Relaxed structures: Fm-3m CeO2(111) on P63/mmc BN(0001)

4 cells of CeO2(111) on 9 of BN(0001), with [01-1] along [11-20]; the film is strained by −2.1% and −2.1% in the plane and +2.7% along its normal. The learned potential PET-MAD placed the film on the substrate, for up to three pairs of terminations. DFT then relaxed up to 6 Å on each side of the interface, with the rest of the substrate held and the rest of the film rigid, and the same atoms of each slab alone.

The interface (54 B, 24 Ce, 54 N and 48 O atoms), relaxed in r2SCAN+rVV10:
180
Lattice="7.5069 0 0 -3.7534 6.5011 0 0 0 50.4" pbc="T T F"
N 1.268 0.723 6.809
N 3.77 0.723 6.809
N 6.272 0.723 6.809
B 0.017 1.445 6.81
B 2.519 1.445 6.81
B 5.021 1.445 6.81
N 0.016 2.89 6.809
N 2.519 2.89 6.809
N 5.021 2.89 6.809
B -1.234 3.612 6.81
B 1.268 3.612 6.81
B 3.77 3.612 6.81
N -1.235 5.057 6.809
N 1.268 5.057 6.809
N 3.77 5.057 6.809
B -2.486 5.779 6.81
B 0.017 5.779 6.81
B 2.519 5.779 6.81
B 1.242 0.713 10.133
B 3.744 0.713 10.133
B 6.246 0.713 10.133
N -0.01 1.436 10.133
N 2.493 1.436 10.133
N 4.995 1.436 10.133
B -0.01 2.88 10.133
B 2.493 2.88 10.133
B 4.995 2.88 10.133
N -1.261 3.603 10.133
N 1.241 3.603 10.133
N 3.744 3.603 10.133
B -1.261 5.047 10.133
B 1.242 5.047 10.133
B 3.744 5.047 10.133
N -2.512 5.77 10.133
N -0.01 5.77 10.133
N 2.492 5.77 10.133
N 1.251 0.722 13.501
N 3.753 0.722 13.501
N 6.256 0.722 13.501
B 0 1.445 13.501
B 2.502 1.445 13.501
B 5.005 1.445 13.501
N 0 2.889 13.501
N 2.502 2.889 13.501
N 5.005 2.889 13.501
B -1.251 3.612 13.501
B 1.251 3.612 13.501
B 3.753 3.612 13.501
N -1.251 5.056 13.501
N 1.251 5.056 13.501
N 3.753 5.056 13.501
B -2.502 5.779 13.501
B 0 5.779 13.501
B 2.502 5.779 13.501
B 1.251 0.722 16.737
B 3.753 0.722 16.737
B 6.256 0.722 16.737
N 0 1.445 16.737
N 2.502 1.445 16.737
N 5.005 1.445 16.737
B 0 2.889 16.737
B 2.502 2.889 16.737
B 5.005 2.889 16.737
N -1.251 3.612 16.737
N 1.251 3.612 16.737
N 3.753 3.612 16.737
B -1.251 5.056 16.737
B 1.251 5.056 16.737
B 3.753 5.056 16.737
N -2.502 5.779 16.737
N 0 5.779 16.737
N 2.502 5.779 16.737
N 2.496 2.883 20.047
N 1.245 0.717 20.057
N 3.748 0.716 20.058
N 6.251 0.717 20.062
B -0.006 1.44 20.058
B 2.497 1.439 20.056
B 5 1.439 20.058
N -0.006 2.884 20.057
N 4.999 2.883 20.058
B -1.257 3.606 20.061
B 1.246 3.607 20.056
B 3.747 3.606 20.056
N -1.258 5.051 20.068
N 1.245 5.052 20.058
N 3.747 5.051 20.058
B -2.509 5.773 20.061
B -0.006 5.773 20.061
B 2.496 5.774 20.058
N 2.484 1.435 23.206
B 2.485 2.88 23.182
N 1.233 3.601 23.207
N 3.736 3.602 23.205
B -1.268 5.046 23.349
B 1.236 0.724 23.41
B 3.732 0.723 23.408
B -0.007 2.875 23.41
B 4.976 2.875 23.408
N -1.269 3.6 23.414
B 1.242 5.038 23.409
B 3.728 5.038 23.409
N -2.52 5.769 23.415
N -0.016 5.769 23.414
N 0.015 1.453 23.667
N 4.953 1.453 23.663
N 2.485 5.729 23.666
B 6.237 0.712 24.087
O 6.235 0.712 25.658
O 2.48 0.702 25.989
O 0.594 3.968 25.99
O 4.366 3.968 25.989
Ce 0.623 1.808 26.674
Ce 4.337 1.808 26.674
Ce -1.274 5.047 26.682
Ce 2.48 5.024 26.674
O -1.274 2.802 27.488
O 2.48 2.88 27.503
O -3.217 6.169 27.489
O 0.67 6.169 27.488
O -1.274 5.047 29.004
O 0.615 1.803 29.068
O 4.345 1.803 29.068
O 2.48 5.034 29.068
Ce -1.274 2.875 29.867
Ce 2.48 2.88 29.88
Ce -3.155 6.133 29.867
Ce 0.607 6.133 29.867
O 2.479 0.698 30.684
O 6.233 0.713 30.679
O 0.59 3.971 30.684
O 4.369 3.971 30.684
O -1.274 2.88 32.272
O 2.479 2.88 32.272
O -3.151 6.13 32.272
O 0.603 6.13 32.272
Ce 2.479 0.713 33.084
Ce 6.233 0.713 33.084
Ce 0.603 3.963 33.084
Ce 4.356 3.963 33.084
O 0.603 1.796 33.897
O 4.356 1.796 33.897
O -1.274 5.047 33.897
O 2.479 5.047 33.897
O 2.479 0.713 35.486
O 6.233 0.713 35.486
O 0.603 3.963 35.486
O 4.356 3.963 35.486
Ce 0.603 1.796 36.298
Ce 4.356 1.796 36.298
Ce -1.274 5.047 36.298
Ce 2.479 5.047 36.298
O -1.274 2.88 37.11
O 2.479 2.88 37.11
O -3.151 6.13 37.11
O 0.602 6.13 37.11
O 0.603 1.796 38.688
O 4.356 1.796 38.688
O -1.274 5.047 38.688
O 2.48 5.047 38.688
Ce -1.276 2.88 39.492
Ce 2.478 2.88 39.492
Ce -3.152 6.13 39.492
Ce 0.601 6.13 39.492
O 2.479 0.714 40.318
O 6.233 0.714 40.318
O 0.603 3.964 40.318
O 4.356 3.964 40.318
O -1.274 2.882 41.882
O 2.48 2.882 41.882
O -3.151 6.132 41.882
O 0.603 6.132 41.882
Ce 2.481 0.715 42.7
Ce 6.234 0.715 42.7
Ce 0.604 3.965 42.7
Ce 4.358 3.965 42.7
O 0.604 1.801 43.508
O 4.357 1.801 43.508
O -1.273 5.051 43.508
O 2.481 5.051 43.508

The strained slab of Fm-3m CeO2(111) alone (24 Ce and 48 O atoms), relaxed in r2SCAN+rVV10:
72
Lattice="7.5069 0 0 -3.7534 6.5011 0 0 0 30.72" pbc="T T F"
O 2.47 0.715 6.544
O 6.224 0.715 6.544
O 0.594 3.966 6.544
O 4.347 3.966 6.544
Ce 0.594 1.799 7.351
Ce 4.347 1.799 7.351
Ce -1.283 5.05 7.351
Ce 2.47 5.05 7.351
O -1.283 2.883 8.168
O 2.47 2.883 8.168
O -3.16 6.133 8.168
O 0.594 6.133 8.168
O 0.594 1.799 9.721
O 4.347 1.799 9.721
O -1.283 5.05 9.721
O 2.47 5.05 9.721
Ce -1.283 2.883 10.541
Ce 2.47 2.883 10.541
Ce -3.16 6.133 10.541
Ce 0.594 6.133 10.541
O 2.47 0.715 11.353
O 6.224 0.715 11.353
O 0.594 3.966 11.353
O 4.347 3.966 11.353
O -1.283 2.882 12.942
O 2.47 2.882 12.942
O -3.16 6.133 12.942
O 0.594 6.133 12.942
Ce 2.47 0.715 13.754
Ce 6.224 0.715 13.754
Ce 0.594 3.966 13.754
Ce 4.347 3.966 13.754
O 0.594 1.799 14.566
O 4.347 1.799 14.566
O -1.283 5.05 14.566
O 2.47 5.05 14.566
O 2.47 0.715 16.156
O 6.224 0.715 16.156
O 0.594 3.966 16.156
O 4.347 3.966 16.156
Ce 0.594 1.799 16.968
Ce 4.347 1.799 16.968
Ce -1.283 5.049 16.968
Ce 2.47 5.049 16.968
O -1.283 2.882 17.78
O 2.47 2.882 17.78
O -3.16 6.133 17.78
O 0.594 6.133 17.78
O 0.594 1.799 19.358
O 4.347 1.799 19.358
O -1.283 5.049 19.358
O 2.471 5.049 19.358
Ce -1.284 2.882 20.162
Ce 2.469 2.882 20.162
Ce -3.161 6.133 20.162
Ce 0.592 6.133 20.162
O 2.47 0.716 20.988
O 6.224 0.716 20.988
O 0.594 3.967 20.988
O 4.347 3.967 20.988
O -1.283 2.884 22.552
O 2.471 2.884 22.552
O -3.159 6.135 22.552
O 0.594 6.135 22.552
Ce 2.472 0.717 23.37
Ce 6.226 0.717 23.37
Ce 0.595 3.968 23.37
Ce 4.349 3.968 23.37
O 0.595 1.803 24.178
O 4.348 1.803 24.178
O -1.282 5.054 24.178
O 2.472 5.054 24.178
